Relaxed point defects in LiBO2 (Cc)

Each is one defect in a periodic cell, named by the atoms that it adds and removes. Nearby atoms may have rearranged, and its site needn't be the most stable one. Unless it was free, the lattice is the bulk crystal's, which may come from another functional.

O in place of one B atom (B29Li30O61, charge +3), loosely relaxed in r2SCAN:
120
Lattice="-3.8647 2.9438 -8.323 8.5794 2.9438 -4.159 3.1431 -5.8877 -8.3213" pbc="T T T"
B 4.701 -0.886 -18.732
O 7.357 -0.981 -17.448
Li 6.629 0.756 -17.273
O 3.728 0.13 -16.897
B 8.672 -0.732 -16.784
Li 3.934 -2.284 -16.522
O 4.291 0.446 -15.698
O 4.45 1.892 -15.695
O -0.383 -1.94 -15.39
O 6.652 1.05 -15.367
O 8.503 -0.457 -15.325
Li 6.037 -0.728 -15.172
B 5.885 2.243 -15.128
O 1.745 -0.946 -14.799
B 0.872 -2.239 -14.694
B 7.938 0.743 -14.674
Li 7.959 -2.207 -14.647
Li 3.146 2.172 -14.243
B 2.91 -0.818 -14.059
O 3.683 -1.93 -13.877
O 5.675 2.485 -13.714
O 10.151 -2.489 -13.55
O 3.19 0.394 -13.444
O 5.82 -1.007 -13.284
O 0.7 -2.461 -13.249
O 7.731 0.445 -13.235
B 5.01 -2.228 -13.148
Li 5.097 0.756 -13.062
B 5.012 3.694 -13.124
O 7.924 -1.975 -12.709
O 0.948 0.985 -12.741
Li 0.099 -0.737 -12.557
B 7.131 -0.738 -12.607
Li 7.269 2.22 -12.605
Li 2.441 3.662 -12.381
B 9.337 -2.235 -12.347
Li 2.3 -2.256 -12.188
B 2.305 0.752 -12.244
O 2.849 -3.952 -11.753
O 4.749 -2.491 -11.721
O -2.287 0.488 -11.697
O 2.865 1.958 -11.669
O 4.796 3.415 -11.682
O 9.861 -1.056 -11.646
O 9.414 -3.484 -11.524
O 2.359 -0.475 -11.431
Li 4.241 -0.736 -11.189
O 5.022 0.997 -11.164
O -0.106 2.449 -11.168
B 4.149 -3.732 -11.114
O 6.92 -0.447 -11.147
B 4.198 2.223 -11.043
Li 4.253 5.135 -11.045
O 7.162 -3.988 -10.758
Li 6.373 -2.227 -10.701
O 7.156 1.954 -10.71
O 0.134 -0.963 -10.639
B 6.347 0.777 -10.58
Li -0.691 0.77 -10.487
Li 6.378 3.691 -10.537
Li 1.601 -3.762 -10.292
Li 8.592 -0.712 -10.289
B 1.518 -0.732 -10.229
Li 1.582 2.174 -10.245
O 3.882 -3.52 -9.652
O 8.607 -2.531 -9.589
O 1.998 -2 -9.63
O 9.088 0.978 -9.642
O 4.015 2.495 -9.601
O 2.057 3.915 -9.605
O 1.624 0.444 -9.359
O 4.148 -1.17 -9.308
O -2.747 1.951 -9.12
O -0.877 3.444 -9.1
Li 3.4 -5.212 -8.963
B 3.255 -2.37 -9.035
O 5.512 -1.707 -8.988
O 6.205 0.574 -9.02
Li 3.451 0.784 -8.987
B 3.401 3.683 -8.982
O -0.608 1.033 -8.594
O 6.346 3.949 -8.616
Li 5.408 -3.707 -8.463
B -1.449 2.23 -8.459
Li 5.536 2.285 -8.394
B 5.727 -0.47 -8.314
B 0.774 0.736 -8.168
Li 0.818 -2.236 -8.137
Li 7.966 0.831 -8.137
O 3.177 -2.508 -7.576
O 1.314 1.934 -7.517
O 3.217 3.422 -7.525
O 0.793 -0.477 -7.322
O 7.799 2.493 -7.309
O 3.488 0.99 -7.056
O 5.41 -0.457 -6.988
O -1.624 2.509 -7.002
B 2.601 -3.714 -6.899
Li 2.616 -0.737 -6.904
B 2.625 2.201 -6.91
O 5.585 1.943 -6.484
Li 4.637 -2.19 -6.327
B 4.751 0.775 -6.322
B -0.028 -0.738 -6.121
Li 0.043 2.159 -6.089
B 6.997 2.204 -6.099
O 7.561 0.975 -5.481
O 2.441 2.47 -5.456
O 2.443 -3.42 -5.447
O 0 0.439 -5.244
O 2.684 -1.026 -4.996
B 1.824 -2.208 -4.854
O 4.584 0.442 -4.911
Li 1.858 0.714 -4.829
B 3.962 -0.752 -4.283
Li 3.996 2.166 -4.327
B -0.835 0.727 -4.05
O 1.873 0.987 -2.93
Li 1.071 -0.712 -2.704
B 3.162 0.713 -2.245

O in place of one B atom (B29Li30O61, charge -1), loosely relaxed in r2SCAN:
120
Lattice="-3.8647 2.9438 -8.323 8.5794 2.9438 -4.159 3.1431 -5.8877 -8.3213" pbc="T T T"
B 4.661 -0.734 -18.602
O 4.721 0.466 -17.72
O 7.42 -1.007 -17.474
Li 6.507 0.626 -17.196
B 8.715 -0.762 -16.756
Li 3.968 -2.2 -16.53
B 3.892 0.735 -16.51
O 4.413 1.938 -15.827
O 3.953 -0.482 -15.652
O 8.456 -0.478 -15.33
O 6.54 0.999 -15.313
Li 5.787 -0.76 -15.177
B 5.707 2.208 -15.162
O -0.382 -1.989 -15.064
O 1.752 -1.03 -14.844
Li 7.942 -2.24 -14.711
B 7.866 0.723 -14.677
B 1.03 -2.265 -14.579
Li 3.124 2.207 -14.452
B 3.135 -0.738 -14.439
O 3.63 -1.964 -13.789
O 5.555 2.481 -13.72
O 10.084 -2.5 -13.616
O 3.188 0.474 -13.582
O 5.739 -0.997 -13.297
O -1.424 -0.617 -13.265
O 7.694 0.431 -13.254
O 0.862 -2.536 -13.155
B 4.946 -2.23 -13.175
Li 5.035 0.763 -13.155
B 4.953 3.702 -13.112
O 7.789 -2.03 -12.838
O 0.954 1.028 -12.844
B 7.078 -0.765 -12.648
Li 7.2 2.158 -12.613
Li 0.358 -0.762 -12.545
B 9.206 -2.197 -12.406
B 2.335 0.768 -12.4
Li 2.352 3.69 -12.373
Li 2.514 -2.236 -12.22
O 9.698 -1.05 -11.849
O 2.866 -4.012 -11.67
O 4.758 -2.524 -11.737
O 2.868 1.96 -11.72
O 4.763 3.44 -11.66
O 2.327 -0.426 -11.553
O -2.325 0.544 -11.588
O 9.287 -3.443 -11.513
Li 4.272 -0.692 -11.246
O 6.899 -0.496 -11.194
O 5.054 1.039 -11.248
O -0.039 2.469 -11.186
B 4.188 -3.738 -11.055
B 4.189 2.214 -11.077
Li 4.122 5.158 -11.081
O 0.104 -0.992 -10.68
O 7.191 1.929 -10.708
O 7.115 -3.944 -10.637
B 6.357 0.724 -10.571
Li 6.264 -2.194 -10.512
Li -0.69 0.752 -10.512
Li 6.345 3.658 -10.519
Li 8.676 -0.774 -10.377
Li 1.544 -3.699 -10.284
B 1.522 -0.732 -10.321
Li 1.639 2.194 -10.262
O 2.136 -1.939 -9.835
O 4.046 -3.383 -9.639
O 9.138 0.947 -9.632
O 3.996 2.458 -9.614
O 2.091 3.947 -9.623
O 4.387 -0.917 -9.414
O 1.578 0.449 -9.417
B 3.475 -2.051 -9.131
O 6.227 0.482 -9.116
O -2.795 1.95 -9.074
O -0.858 3.369 -9.086
Li 3.437 0.696 -9.007
B 3.411 3.681 -8.996
O 6.367 -1.956 -8.596
O -0.658 0.977 -8.597
O 6.363 3.894 -8.578
Li 5.557 -3.713 -8.481
B 5.573 -0.705 -8.542
B -1.497 2.2 -8.457
Li 5.58 2.163 -8.456
Li 2.832 -4.304 -8.408
B 0.747 0.722 -8.203
Li 7.882 0.721 -8.193
Li 1.232 -2.241 -8.086
O 3.249 -2.091 -7.781
O 1.282 1.95 -7.581
O 3.215 3.416 -7.543
O 0.819 -0.462 -7.316
O 7.791 2.424 -7.331
O 5.335 -0.45 -7.085
O 3.434 1.005 -7.104
O -1.641 2.455 -6.977
B 2.599 2.199 -6.941
Li 2.638 -0.695 -6.846
O 5.564 1.918 -6.558
Li 4.659 -2.226 -6.508
B 4.736 0.725 -6.436
O 3.154 -3.606 -6.273
B -0.003 -0.765 -6.123
Li 0.08 2.157 -6.096
B 6.961 2.193 -6.114
O 2.395 2.447 -5.488
O 7.497 0.989 -5.439
O 0.022 0.422 -5.227
O 2.662 -1.05 -4.952
O 4.53 0.464 -4.972
Li 1.863 0.708 -4.795
B 1.791 -2.182 -4.698
B 3.981 -0.74 -4.323
Li 3.926 2.163 -4.261
B -0.811 0.686 -4.01
O 1.905 0.96 -2.91
Li 0.979 -0.654 -2.568
B 3.187 0.707 -2.21

O in place of one B atom (B29Li30O61, charge -3), loosely relaxed in r2SCAN:
120
Lattice="-3.8647 2.9438 -8.323 8.5794 2.9438 -4.159 3.1431 -5.8877 -8.3213" pbc="T T T"
B 4.664 -0.732 -18.568
O 4.715 0.461 -17.647
O 7.39 -0.992 -17.487
Li 6.542 0.689 -17.281
B 8.68 -0.738 -16.782
Li 3.902 -2.165 -16.548
B 3.849 0.742 -16.449
O 4.375 1.922 -15.769
O 3.882 -0.471 -15.593
O -0.408 -1.955 -15.427
O 6.588 0.977 -15.381
O 8.483 -0.502 -15.32
Li 5.74 -0.725 -15.206
B 5.729 2.202 -15.231
Li 7.905 -2.296 -14.686
B 0.864 -2.186 -14.666
O 1.661 -0.945 -14.743
B 7.891 0.705 -14.698
B 3.072 -0.734 -14.363
Li 2.862 2.142 -14.272
O 5.603 2.491 -13.78
O 3.59 -1.955 -13.749
O 10.13 -2.51 -13.575
O 3.238 0.388 -13.426
O 5.786 -0.972 -13.318
O 0.639 -2.441 -13.214
B 4.938 -2.193 -13.183
O 7.696 0.458 -13.249
B 4.946 3.69 -13.18
Li 5.042 0.775 -13.14
O 1.19 1.951 -13.127
O 7.895 -1.963 -12.781
Li -0.087 -0.758 -12.588
B 7.095 -0.75 -12.639
Li 7.16 2.242 -12.628
Li 6.812 -3.586 -12.505
Li 2.339 -2.204 -12.364
B 9.293 -2.248 -12.372
O 1.078 0.679 -12.407
Li 2.153 3.551 -12.416
B 2.479 0.549 -12.165
O 9.846 -1.015 -11.769
O 2.878 -3.885 -11.731
O 4.855 -2.471 -11.714
O -2.26 0.413 -11.746
O 4.773 3.395 -11.717
O 2.929 1.807 -11.531
O 9.363 -3.387 -11.439
O 2.529 -0.637 -11.311
O 6.939 -0.492 -11.185
O 5.064 0.978 -11.227
B 4.199 -3.663 -11.093
Li 4.205 5.133 -11.111
Li 4.348 -0.784 -11.025
B 4.215 2.184 -11.048
O -0.188 2.544 -10.862
O 0.153 -1.042 -10.681
O 7.106 1.964 -10.703
O 7.129 -3.887 -10.574
B 6.346 0.716 -10.565
Li -0.569 0.793 -10.649
Li 6.372 3.716 -10.542
Li 6.334 -2.198 -10.439
Li 1.617 -3.708 -10.251
Li 8.633 -0.808 -10.273
Li 1.511 2.184 -10.337
B 1.544 -0.795 -10.202
O 3.947 -3.365 -9.635
O 8.929 0.924 -9.65
O 4.082 2.508 -9.598
O 2.089 3.929 -9.647
O 1.995 -1.976 -9.498
O 1.538 0.449 -9.394
Li 3.465 -5.154 -9.071
O 4.204 -0.991 -9.145
O 6.166 0.446 -9.138
O -2.805 1.958 -9.117
B 3.356 -2.193 -8.964
Li 3.409 0.773 -9.048
B 3.405 3.694 -9.005
O -1.027 3.55 -8.918
Li 5.694 2.231 -8.668
O 6.321 -1.934 -8.552
O -0.688 1.048 -8.584
O 6.401 3.98 -8.622
B 5.502 -0.685 -8.444
B -1.521 2.262 -8.407
Li 5.378 -3.58 -8.287
B 0.703 0.763 -8.194
Li 0.77 -2.206 -8.101
Li 7.807 0.733 -8.09
O 1.236 1.992 -7.59
O 3.173 3.496 -7.563
O 3.2 -2.504 -7.533
O 0.731 -0.458 -7.337
O 7.961 2.547 -7.298
O 3.433 1.142 -7.206
O 5.275 -0.333 -7.079
B 2.561 2.264 -6.955
B 2.576 -3.725 -6.946
Li 2.576 -0.543 -6.857
O 5.735 2.041 -6.885
O -1.68 2.487 -6.935
B 4.753 1.001 -6.485
B 7.015 2.221 -6.201
Li 4.354 -1.929 -6.138
B -0.065 -0.736 -6.096
Li 0.168 2.15 -6.031
O 2.308 -3.529 -5.515
O 7.491 0.986 -5.503
O 2.346 2.547 -5.537
O -0.027 0.454 -5.269
O 2.512 -1.166 -5.189
O 4.606 1.157 -5.132
B 1.731 -2.228 -4.935
Li 3.574 -0.11 -4.327
B -0.753 0.76 -4.051
Li 1.304 -0.694 -2.934
O 1.876 1.065 -2.824
B 3.127 0.767 -2.065

O in place of one B atom (B29Li30O61, charge -5), loosely relaxed in r2SCAN:
120
Lattice="-3.8647 2.9438 -8.323 8.5794 2.9438 -4.159 3.1431 -5.8877 -8.3213" pbc="T T T"
Li 7.079 -0.561 -19.594
B 4.651 -0.939 -18.505
Li 6.715 0.816 -17.826
O 4.749 0.366 -17.696
O 7.363 -1.042 -17.456
B 8.638 -0.747 -16.738
B 3.907 0.717 -16.57
Li 3.828 -2.242 -16.343
O 4.411 1.962 -15.91
O 3.88 -0.465 -15.649
O 6.566 1.115 -15.493
O -0.145 -2.233 -15.352
Li 5.79 -0.706 -15.345
O 8.363 -0.453 -15.295
B 5.699 2.255 -15.25
O 1.721 -1.051 -14.8
B 1.01 -2.387 -14.697
B 7.767 0.801 -14.732
Li 7.697 -2.139 -14.458
Li 3.198 2.144 -14.469
B 3.081 -0.756 -14.424
O 3.539 -2.044 -13.809
O 5.466 2.449 -13.782
O 10.136 -2.385 -13.59
O 3.192 0.448 -13.566
O 5.634 -1.117 -13.527
O -1.369 -0.357 -13.473
O 7.282 0.628 -13.359
B 4.929 -2.234 -13.256
O 0.779 -2.571 -13.172
Li 5.259 0.621 -13.196
B 4.964 3.681 -13.123
O 9.173 -0.328 -12.702
O 0.94 1.007 -12.734
O 7.839 -1.976 -12.604
Li 0.21 -0.777 -12.577
Li 7.009 2.284 -12.575
B 7.751 -0.432 -12.497
Li 2.419 3.498 -12.467
B 9.341 -1.781 -12.42
B 2.341 0.734 -12.406
Li 2.448 -2.242 -12.295
O 4.785 -2.517 -11.749
O 2.911 1.902 -11.702
O 4.802 3.397 -11.679
O 2.841 -3.957 -11.617
O 2.374 -0.451 -11.564
O -2.364 0.62 -11.566
O 2.152 4.778 -11.383
O 10.004 -1.819 -11.264
O 5.133 1.031 -11.252
Li 4.319 -0.72 -11.236
O 7.161 -0.291 -11.139
B 4.224 2.192 -11.083
O -0.023 2.506 -11.14
B 4.203 -3.681 -11.033
Li 6.562 -2.127 -10.771
O 0.154 -0.99 -10.688
O 7.204 2.084 -10.676
Li -0.667 0.758 -10.57
O 7.031 -3.961 -10.473
B 6.451 0.828 -10.542
Li 6.232 3.753 -10.436
B 1.583 -0.732 -10.342
Li 1.669 2.244 -10.257
Li 1.467 -3.565 -10.247
Li 8.928 -0.774 -10.212
O 2.242 -1.882 -9.829
O 4.095 -3.346 -9.623
O 4.008 2.445 -9.623
O 1.649 0.44 -9.424
O 4.39 -0.876 -9.329
O 1.989 3.849 -9.296
B 3.536 -2.064 -9.089
O 6.246 0.57 -9.105
O -2.716 1.854 -9.073
Li 3.47 0.718 -8.995
O -0.884 3.324 -9.035
B 3.382 3.651 -8.924
O 6.408 -1.889 -8.7
O -0.571 0.926 -8.664
B 5.626 -0.669 -8.531
O 6.34 3.915 -8.519
Li 2.939 -4.369 -8.36
Li 5.586 -3.661 -8.435
B -1.436 2.127 -8.416
Li 5.514 2.222 -8.347
B 0.811 0.718 -8.212
Li 7.91 0.784 -8.164
Li 1.511 -1.939 -8.024
O 3.267 -2.234 -7.735
O 1.343 1.928 -7.595
O 3.33 3.327 -7.484
O 7.776 2.483 -7.282
O 0.902 -0.397 -7.249
O 5.453 -0.386 -7.087
O 3.5 0.962 -7.104
B 2.646 2.15 -6.912
O -1.403 2.315 -6.945
Li 2.881 -0.767 -6.72
Li 3.738 -3.343 -6.465
B 4.802 0.725 -6.412
O 5.549 1.999 -6.442
B 0.028 -0.691 -6.07
Li 0.208 2.1 -6.067
B 6.953 2.285 -6.05
O 2.373 2.359 -5.493
O 0.539 -1.898 -5.441
O 7.511 1.05 -5.428
O 0.054 0.475 -5.145
O 4.599 0.412 -4.979
O 2.666 -0.933 -4.872
B 1.865 -2.177 -4.704
Li 1.889 0.741 -4.697
B 3.995 -0.739 -4.294
Li 4.411 2.097 -4.058
B -0.824 0.743 -3.963
O 1.857 0.962 -2.847
Li 0.965 -0.65 -2.532
B 3.145 0.709 -2.145

O in place of one B atom (B29Li30O61, charge +2, atomic moments summing to 0.9 μB), loosely relaxed in r2SCAN:
120
Lattice="-3.8647 2.9438 -8.323 8.5794 2.9438 -4.159 3.1431 -5.8877 -8.3213" pbc="T T T"
B 4.714 -0.818 -18.666
O 7.382 -1.015 -17.458
Li 6.685 0.758 -17.303
B 8.675 -0.757 -16.775
Li 3.961 -2.279 -16.574
O -0.407 -1.937 -15.39
O 4.019 -0.837 -15.388
O 6.603 1.05 -15.382
O 8.48 -0.485 -15.314
Li 5.894 -0.757 -15.206
B 6.125 2.318 -15.054
O 1.686 -0.99 -14.76
B 0.868 -2.22 -14.677
Li 7.928 -2.229 -14.666
B 7.94 0.703 -14.677
B 3.058 -0.796 -14.302
Li 2.988 2.22 -14.237
O 5.619 2.484 -13.776
O 10.156 -2.482 -13.582
O 3.607 -1.998 -13.638
O 3.161 0.439 -13.534
O 5.815 -1.013 -13.284
O 0.672 -2.491 -13.23
O 7.715 0.459 -13.243
Li 5.022 0.722 -13.161
B 5 -2.227 -13.105
B 4.974 3.727 -13.134
O 7.935 -1.959 -12.731
O 0.933 1.002 -12.739
Li 0.17 -0.739 -12.616
B 7.11 -0.739 -12.61
Li 7.179 2.194 -12.529
B 9.348 -2.198 -12.383
Li 2.413 3.677 -12.359
B 2.328 0.734 -12.324
Li 2.315 -2.229 -12.244
O 2.874 -3.939 -11.687
O 4.83 -2.488 -11.664
O 9.889 -0.996 -11.73
O -2.216 0.481 -11.676
O 2.874 1.958 -11.724
O 4.806 3.413 -11.706
O 9.434 -3.445 -11.535
O 2.371 -0.456 -11.456
O 5.036 1.008 -11.252
O 6.93 -0.447 -11.158
O -0.065 2.491 -11.167
B 4.195 -3.689 -11.058
Li 4.237 -0.737 -11.082
B 4.196 2.204 -11.088
Li 4.273 5.144 -11.047
O 7.183 -3.953 -10.688
O 0.142 -1.014 -10.682
Li 6.433 -2.218 -10.63
B 6.307 0.746 -10.551
O 7.148 1.947 -10.634
Li -0.454 0.797 -10.468
Li 6.362 3.69 -10.506
Li 8.637 -0.67 -10.354
Li 1.617 -3.708 -10.26
B 1.541 -0.739 -10.259
Li 1.648 2.198 -10.282
O 8.811 -2.446 -9.733
O 3.995 -3.404 -9.607
O 2.057 -1.956 -9.625
O 9.097 0.995 -9.587
O 4.003 2.468 -9.639
O 2.082 3.927 -9.63
O 1.55 0.47 -9.401
O 4.184 -0.972 -9.162
O 6.084 0.482 -9.084
O -2.774 1.961 -9.139
O -0.87 3.408 -9.088
Li 3.417 -5.147 -8.987
B 3.365 -2.211 -8.997
Li 3.381 0.778 -8.979
B 3.41 3.669 -8.995
O 6.169 -1.956 -8.694
O -0.661 1 -8.573
O 6.371 3.939 -8.583
B 5.409 -0.629 -8.463
Li 5.47 -3.773 -8.384
B -1.478 2.219 -8.447
Li 5.519 2.237 -8.438
Li 0.836 -2.193 -8.193
O 7.563 -1.999 -8.155
B 0.742 0.739 -8.167
Li 7.757 0.881 -8.243
O 7.929 -0.926 -7.57
O 3.212 -2.465 -7.544
O 1.284 1.942 -7.525
O 3.236 3.389 -7.548
O 0.785 -0.473 -7.312
O 7.817 2.487 -7.309
O 3.445 1.001 -7.055
O 5.296 -0.478 -7.024
O -1.66 2.492 -6.996
B 2.62 -3.681 -6.929
Li 2.641 -0.726 -6.897
B 2.607 2.205 -6.909
O 5.584 1.929 -6.526
B 4.73 0.746 -6.375
Li 4.695 -2.211 -6.326
B -0.026 -0.727 -6.092
Li 0.029 2.189 -6.091
B 6.982 2.201 -6.12
O 2.456 -3.389 -5.464
O 7.53 0.985 -5.464
O 2.438 2.481 -5.453
O 0.021 0.466 -5.229
O 2.676 -0.99 -4.976
B 1.856 -2.191 -4.863
O 4.589 0.46 -4.928
Li 1.866 0.749 -4.808
B 3.975 -0.726 -4.29
Li 3.983 2.185 -4.3
B -0.806 0.746 -4.018
O 1.897 1.002 -2.891
Li 1.089 -0.713 -2.725
B 3.185 0.73 -2.214

O in place of one B atom (B29Li30O61, charge -2, atomic moments summing to 0.9 μB), loosely relaxed in r2SCAN:
120
Lattice="-3.8647 2.9438 -8.323 8.5794 2.9438 -4.159 3.1431 -5.8877 -8.3213" pbc="T T T"
B 4.664 -0.729 -18.557
O 4.713 0.47 -17.653
O 7.387 -0.985 -17.475
Li 6.535 0.693 -17.278
B 8.678 -0.726 -16.778
Li 3.913 -2.171 -16.516
B 3.855 0.741 -16.456
O 4.379 1.926 -15.774
O 3.885 -0.463 -15.59
O -0.409 -1.951 -15.427
O 6.589 0.991 -15.38
O 8.488 -0.475 -15.319
Li 5.745 -0.723 -15.213
B 5.734 2.212 -15.232
B 0.863 -2.182 -14.665
Li 7.896 -2.228 -14.706
O 1.657 -0.928 -14.737
B 7.889 0.724 -14.695
B 3.078 -0.733 -14.365
Li 2.994 2.164 -14.343
O 3.601 -1.954 -13.751
O 5.601 2.501 -13.777
O 10.139 -2.505 -13.568
O 3.233 0.411 -13.432
O 5.791 -0.978 -13.326
O 1.171 1.894 -13.256
O 0.643 -2.434 -13.215
B 4.95 -2.199 -13.178
O 7.695 0.46 -13.248
B 4.952 3.698 -13.169
Li 5.06 0.772 -13.141
O 7.897 -1.974 -12.788
Li -0.114 -0.753 -12.572
B 7.092 -0.751 -12.641
Li 7.173 2.241 -12.622
Li 6.866 -3.586 -12.489
Li 2.349 -2.21 -12.353
B 9.296 -2.242 -12.368
O 1.064 0.764 -12.45
Li 2.275 3.622 -12.362
B 2.503 0.594 -12.171
O 9.831 -1.02 -11.76
O -2.264 0.427 -11.754
O 2.884 -3.914 -11.739
O 4.848 -2.483 -11.715
O 4.776 3.409 -11.705
O 2.91 1.865 -11.571
O 9.362 -3.39 -11.44
O 2.504 -0.587 -11.339
O 6.918 -0.491 -11.189
O 5.038 0.985 -11.228
B 4.206 -3.688 -11.105
Li 4.214 5.147 -11.087
Li 4.337 -0.787 -11.032
B 4.213 2.201 -11.046
O -0.139 2.541 -10.882
O 0.144 -1.007 -10.675
O 7.096 1.956 -10.71
O 7.132 -3.888 -10.575
B 6.329 0.722 -10.567
Li -0.641 0.815 -10.583
Li 6.384 3.717 -10.533
Li 6.324 -2.201 -10.445
Li 1.621 -3.711 -10.268
Li 8.611 -0.805 -10.285
Li 1.537 2.201 -10.275
B 1.538 -0.774 -10.208
O 8.927 0.92 -9.66
O 3.966 -3.381 -9.647
O 4.062 2.509 -9.599
O 2.084 3.938 -9.624
O 2.009 -1.974 -9.548
O 1.56 0.453 -9.383
O 4.204 -0.996 -9.143
O 6.149 0.453 -9.131
O -2.798 1.961 -9.12
Li 3.463 -5.149 -9.046
B 3.358 -2.208 -8.989
Li 3.426 0.769 -9.023
B 3.403 3.703 -8.993
O -1.003 3.54 -8.924
O 6.326 -1.931 -8.556
O -0.68 1.052 -8.58
Li 5.664 2.235 -8.613
O 6.386 3.981 -8.612
B 5.507 -0.698 -8.458
B -1.51 2.265 -8.405
Li 5.411 -3.596 -8.309
B 0.711 0.763 -8.187
Li 0.787 -2.209 -8.127
Li 7.819 0.729 -8.126
O 3.172 -2.512 -7.562
O 1.261 1.978 -7.571
O 3.181 3.479 -7.553
O 0.725 -0.464 -7.347
O 7.909 2.519 -7.309
O 3.449 1.108 -7.157
O 5.311 -0.341 -7.069
B 2.561 -3.733 -6.953
Li 2.56 -0.586 -6.897
B 2.579 2.251 -6.932
O -1.671 2.499 -6.938
O 5.672 2.052 -6.788
B 4.765 0.935 -6.484
Li 4.34 -2.039 -6.242
B 7.003 2.227 -6.176
B -0.074 -0.745 -6.109
Li 0.164 2.144 -6.025
O 2.304 -3.535 -5.52
O 7.488 0.994 -5.489
O 2.383 2.53 -5.511
O -0.034 0.439 -5.272
O 2.53 -1.19 -5.226
O 4.635 0.986 -5.069
B 1.727 -2.234 -4.951
Li 3.332 -0.021 -4.284
B -0.77 0.744 -4.06
Li 1.219 -0.707 -2.874
O 1.899 1.035 -2.846
B 3.155 0.753 -2.064

O in place of one B atom (B29Li30O61, charge -4, atomic moments summing to 0.9 μB), loosely relaxed in r2SCAN:
120
Lattice="-3.8647 2.9438 -8.323 8.5794 2.9438 -4.159 3.1431 -5.8877 -8.3213" pbc="T T T"
B 4.607 -0.897 -18.442
O 4.723 0.359 -17.634
Li 6.623 0.773 -17.558
O 7.348 -1.041 -17.441
B 8.651 -0.754 -16.745
B 3.883 0.722 -16.508
Li 3.814 -2.234 -16.339
O 4.421 1.947 -15.856
O 3.849 -0.476 -15.622
O -0.163 -2.226 -15.463
O 6.581 1.071 -15.461
Li 5.751 -0.713 -15.272
O 8.435 -0.454 -15.293
B 5.724 2.233 -15.224
O 1.672 -1.029 -14.771
B 0.972 -2.359 -14.726
B 7.832 0.79 -14.738
Li 7.752 -2.129 -14.536
Li 3.15 2.147 -14.465
B 3.045 -0.746 -14.396
O 3.527 -2.02 -13.774
O 5.519 2.459 -13.755
O 10.197 -2.404 -13.572
O 3.17 0.472 -13.562
O 5.624 -1.077 -13.467
O 7.457 0.612 -13.335
O 0.726 -2.567 -13.217
B 4.92 -2.205 -13.224
Li 5.246 0.651 -13.172
B 4.973 3.683 -13.13
O 7.902 -1.958 -12.701
Li 0.193 -0.734 -12.704
O 0.933 1.032 -12.705
Li 7.076 2.265 -12.587
B 9.379 -1.85 -12.459
Li 2.399 3.556 -12.461
B 7.826 -0.457 -12.446
O 9.316 -0.384 -12.425
B 2.338 0.768 -12.394
Li 2.386 -2.225 -12.284
O 4.782 -2.51 -11.729
O 2.91 1.952 -11.703
O 4.81 3.427 -11.677
O 2.832 -3.947 -11.617
O 2.392 -0.415 -11.556
O -2.319 0.567 -11.581
Li 4.319 -0.696 -11.27
O 5.132 1.05 -11.252
O 2.168 4.878 -11.346
O 9.907 -2.119 -11.212
O 7.152 -0.323 -11.139
B 4.227 2.209 -11.078
O -0.037 2.532 -11.131
Li 4.063 5.219 -11.102
B 4.194 -3.666 -11.04
O 0.17 -0.982 -10.752
O 7.209 2.072 -10.69
Li 6.449 -2.097 -10.643
Li -0.629 0.753 -10.591
O 7.029 -3.934 -10.493
B 6.45 0.822 -10.547
Li 6.292 3.731 -10.45
B 1.584 -0.716 -10.366
Li 9.012 -0.73 -10.274
Li 1.653 2.215 -10.251
Li 1.552 -3.575 -10.173
O 2.226 -1.88 -9.853
O 4.081 -3.35 -9.617
O 3.992 2.456 -9.615
O 4.409 -0.88 -9.373
O 1.634 0.441 -9.412
O 1.963 3.841 -9.333
B 3.528 -2.049 -9.09
O 6.248 0.572 -9.11
O -2.729 1.898 -9.107
Li 3.466 0.705 -8.991
O -0.91 3.367 -9.031
Li 3.489 -5.093 -8.907
B 3.363 3.651 -8.918
O 6.398 -1.88 -8.656
O -0.578 0.95 -8.677
B 5.612 -0.652 -8.531
O 6.341 3.91 -8.534
Li 5.542 -3.593 -8.353
B -1.423 2.142 -8.425
Li 5.516 2.214 -8.368
B 0.804 0.736 -8.199
Li 7.883 0.756 -8.153
Li 1.533 -1.838 -8.109
O 3.274 -2.102 -7.739
O 1.328 1.947 -7.576
O 3.294 3.362 -7.479
O 7.793 2.481 -7.281
O 0.881 -0.382 -7.239
O 5.435 -0.352 -7.091
O 3.491 0.996 -7.095
O -1.425 2.338 -6.961
B 2.633 2.174 -6.901
Li 3.473 -3.444 -6.672
Li 2.866 -0.725 -6.693
B 4.789 0.75 -6.413
O 5.563 2.018 -6.443
B 0.016 -0.679 -6.061
Li 0.179 2.134 -6.056
B 6.968 2.265 -6.065
O 2.376 2.389 -5.477
O 0.508 -1.875 -5.404
O 7.513 1.03 -5.432
O 2.386 -3.337 -5.246
O 0.037 0.5 -5.152
O 4.576 0.446 -4.968
O 2.654 -0.944 -4.859
B 1.833 -2.184 -4.727
Li 1.874 0.75 -4.713
B 3.986 -0.726 -4.284
Li 4.219 2.17 -4.123
B -0.824 0.75 -3.967
O 1.847 0.967 -2.845
Li 1.027 -0.71 -2.645
B 3.136 0.729 -2.142
